Relaxed surfaces of Zr3SnC2 (P63/mmc)

Miller indices refer to the conventional cell with roughly a = 3.3 Å, c = 19.9 Å. A slab's termination, or an adsorbate's site, needn't be the most stable one. Unless it was free, the lattice is the bulk crystal's, which may come from another functional.

A (0001) slab (4 C, 2 Sn and 6 Zr atoms), relaxed in r2SCAN with the first 5 atoms held:
12
Lattice="3.3725 0 0 -1.6862 2.9207 0 0 0 32.5776" pbc="T T F"
Zr 0 0 12.503
C 0 1.947 13.904
Zr 1.686 0.974 15.072
Sn 0 0 17.505
Zr 1.686 0.974 19.939
Sn 0 0 7.328
Zr 0 1.947 9.929
C 1.686 0.974 11.098
C 0 1.947 21.099
Zr 0 0 22.495
C 1.686 0.974 23.935
Zr 0 1.947 25.049

A (10-10) slab (16 C, 8 Sn and 24 Zr atoms), relaxed in r2SCAN with the first 24 atoms held:
48
Lattice="3.3725 0 0 0 20.0109 0 0 0 29.6033" pbc="T T F"
C 1.686 1.401 12.368
C 1.686 8.604 12.368
Zr 1.686 12.575 12.368
Zr 1.686 17.441 12.368
Zr 0 0 13.341
Sn 0 5.003 13.341
Zr 0 10.005 13.341
Sn 0 15.008 13.341
Zr 1.686 2.569 14.315
Zr 1.686 7.436 14.315
C 1.686 11.407 14.315
C 1.686 18.61 14.315
C 0 1.401 15.288
C 0 8.604 15.288
Zr 0 12.575 15.288
Zr 0 17.441 15.288
Zr 1.686 0 16.262
Sn 1.686 5.003 16.262
Zr 1.686 10.005 16.262
Sn 1.686 15.008 16.262
Zr 0 2.569 17.236
Zr 0 7.436 17.236
C 0 11.407 17.236
C 0 18.61 17.236
Sn 0 5.003 7.512
Zr 1.686 2.573 8.628
Zr 1.686 7.432 8.628
C 0 1.383 9.443
C 0 8.622 9.443
Sn 1.686 5.003 10.388
Zr 1.686 0.043 10.55
Zr 1.686 9.962 10.55
Zr 0 2.605 11.436
Zr 0 7.401 11.436
C 0 11.409 11.416
C 0 18.608 11.416
C 1.686 1.403 18.187
C 1.686 8.602 18.187
Zr 1.686 12.61 18.167
Zr 1.686 17.406 18.167
Zr 0 10.049 19.054
Zr 0 19.967 19.054
Sn 0 15.008 19.215
C 1.686 11.389 20.161
C 1.686 18.628 20.161
Zr 0 12.579 20.975
Zr 0 17.438 20.975
Sn 1.686 15.008 22.091

A (20-21) slab (28 C, 14 Sn and 42 Zr atoms), relaxed in r2SCAN with the first 48 atoms held:
84
Lattice="3.3725 0 0 1.6862 40.1282 0 0 0 29.1447" pbc="T T F"
C 3.372 11.093 11.85
Zr 3.372 37.211 11.804
Sn 1.686 24.735 11.869
C 1.686 1.043 12.093
Zr 1.686 29.724 12.233
C 3.372 18.277 12.374
C 1.686 8.227 12.617
Sn 1.686 34.714 12.598
Zr 3.372 22.237 12.663
Zr 1.686 12.187 12.906
Zr 3.372 27.091 13.017
Zr 1.686 39.703 12.962
Sn 3.372 4.564 13.326
Zr 1.686 17.041 13.26
C 3.372 31.051 13.306
C 1.686 21.001 13.549
Zr 3.372 9.554 13.69
C 3.372 38.235 13.831
Zr 1.686 2.067 14.12
Sn 3.372 14.543 14.054
C 1.686 28.185 14.073
Zr 3.372 19.533 14.418
Zr 1.686 32.145 14.362
Zr 1.686 6.92 14.474
Zr 1.686 36.999 14.717
C 1.686 10.88 14.763
Sn 3.372 24.522 14.782
C 3.372 0.831 15.006
Zr 3.372 29.512 15.146
C 1.686 18.064 15.287
C 3.372 8.015 15.53
Sn 3.372 34.501 15.51
Zr 1.686 22.024 15.576
Zr 3.372 11.975 15.819
Zr 1.686 26.878 15.93
Zr 3.372 39.49 15.875
Sn 1.686 4.352 16.239
Zr 3.372 16.828 16.173
C 1.686 30.838 16.219
C 3.372 20.788 16.462
Zr 1.686 9.341 16.603
C 1.686 38.022 16.744
Zr 3.372 1.854 17.033
Sn 1.686 14.331 16.967
C 3.372 27.972 16.986
Zr 1.686 19.32 17.331
Zr 3.372 31.932 17.275
Zr 3.372 6.708 17.387
Sn 3.372 4.989 7.506
Zr 1.686 2.485 8.446
Zr 1.686 7.327 8.8
Sn 3.373 24.922 9.027
C 3.372 1.242 9.172
C 3.373 8.452 9.7
Zr 1.686 22.408 9.891
Zr 1.686 27.287 10.226
Zr 3.372 39.949 10.181
Sn 1.686 4.779 10.379
C 3.373 21.166 10.601
Zr 1.686 9.716 10.898
C 1.686 38.449 10.936
C 3.372 28.443 11.094
Zr 3.372 2.311 11.25
Zr 3.373 7.094 11.6
Zr 1.686 19.761 11.635
Zr 3.373 36.75 17.596
C 3.372 10.662 17.666
C 1.686 0.621 17.896
Zr 1.686 29.332 17.94
C 3.373 17.872 18.283
C 1.686 7.799 18.418
Sn 1.686 34.277 18.457
Zr 1.686 11.825 18.702
Zr 1.686 39.247 18.656
Zr 1.687 16.608 18.976
C 3.373 30.585 19.166
Zr 3.372 9.166 19.363
C 3.373 37.833 19.669
Sn 3.372 14.213 20.145
Zr 1.687 31.709 20.061
Zr 1.687 36.594 20.403
C 1.686 10.423 20.591
Sn 3.373 34.078 21.319
Zr 3.372 11.508 21.408

A (10-11) slab (16 C, 8 Sn and 24 Zr atoms), relaxed in r2SCAN with the first 27 atoms held:
48
Lattice="3.3725 0 0 1.6862 20.2229 0 0 0 29.5804" pbc="T T F"
Zr 3.372 6.796 11.705
C 1.686 0.683 11.797
Sn 1.686 14.429 11.835
C 3.372 10.725 12.278
Zr 1.686 19.379 12.558
C 1.686 7.811 12.837
Sn 3.372 4.107 13.28
C 3.372 17.852 13.319
Zr 1.686 11.74 13.41
Zr 1.686 1.558 13.892
Zr 3.372 9.057 14.003
Zr 1.686 16.556 14.113
Zr 1.686 6.374 14.595
C 3.372 0.262 14.687
Sn 3.372 14.007 14.725
C 1.686 10.303 15.168
Zr 3.372 18.957 15.448
C 3.372 7.389 15.727
Sn 1.686 3.685 16.17
C 1.686 17.43 16.209
Zr 3.372 11.318 16.3
Zr 3.372 1.136 16.782
Zr 1.686 8.635 16.893
Zr 3.372 16.134 17.003
Zr 3.372 5.952 17.485
Sn 1.686 13.585 17.615
C 3.372 20.063 17.577
Sn 3.373 4.976 7.502
Zr 1.687 2.413 8.266
C 3.373 1.122 8.897
Zr 1.687 7.223 8.946
Zr 3.373 19.851 9.795
C 3.373 8.276 9.926
Sn 1.686 4.556 10.356
C 1.686 18.306 10.435
Zr 3.373 2.018 11.053
Zr 1.687 9.452 11.228
Zr 3.373 17.025 11.214
C 3.373 9.872 18.05
Zr 1.686 18.526 18.216
C 1.686 6.969 18.591
C 3.372 17.017 19.143
Zr 1.687 10.961 19.166
Zr 3.373 8.264 19.633
Zr 1.685 15.735 19.782
Sn 3.372 13.256 20.802
C 1.686 9.433 20.952
Zr 3.372 10.457 21.843

A (10-12) slab (16 C, 8 Sn and 24 Zr atoms), relaxed in r2SCAN:
48
Lattice="3.3725 0 0 0 20.846 0 0 0 28.5891" pbc="T T F"
Zr 1.686 6.673 7.664
Sn 1.686 3.866 8.295
C 0 7.487 8.743
Zr 0 1.447 9.192
C 1.686 0.105 9.684
Zr 1.686 8.475 10.173
Zr 0 19.326 10.3
Zr 0 5.788 10.368
C 1.686 17.706 10.65
Zr 0 16.312 11.183
C 0 9.631 11.295
Sn 1.686 13.588 11.288
C 1.686 6.721 11.606
Sn 0 3.129 11.678
Zr 1.686 0.624 11.944
Zr 1.686 10.623 12.388
C 0 20.036 12.447
Zr 0 7.854 12.904
Zr 1.686 18.425 12.953
Zr 1.686 5.136 13.275
C 0 16.805 13.378
Zr 1.686 15.403 13.929
Sn 0 12.803 13.966
C 1.686 9.06 14.114
C 0 6.057 14.475
Sn 1.686 2.314 14.623
Zr 0 20.56 14.66
C 1.686 19.158 15.211
Zr 0 9.981 15.315
Zr 0 17.538 15.636
Zr 1.686 7.263 15.685
C 1.686 15.928 16.142
Zr 0 4.494 16.201
Zr 0 14.493 16.645
Sn 1.686 11.988 16.911
C 0 8.397 16.983
Sn 0 1.529 17.301
C 1.686 5.486 17.295
Zr 1.686 19.651 17.406
C 0 18.257 17.939
Zr 1.686 9.329 18.221
Zr 1.686 16.637 18.289
Zr 0 6.642 18.416
C 0 15.012 18.905
Zr 1.686 13.67 19.398
C 1.686 7.631 19.847
Sn 0 11.251 20.294
Zr 0 8.445 20.925
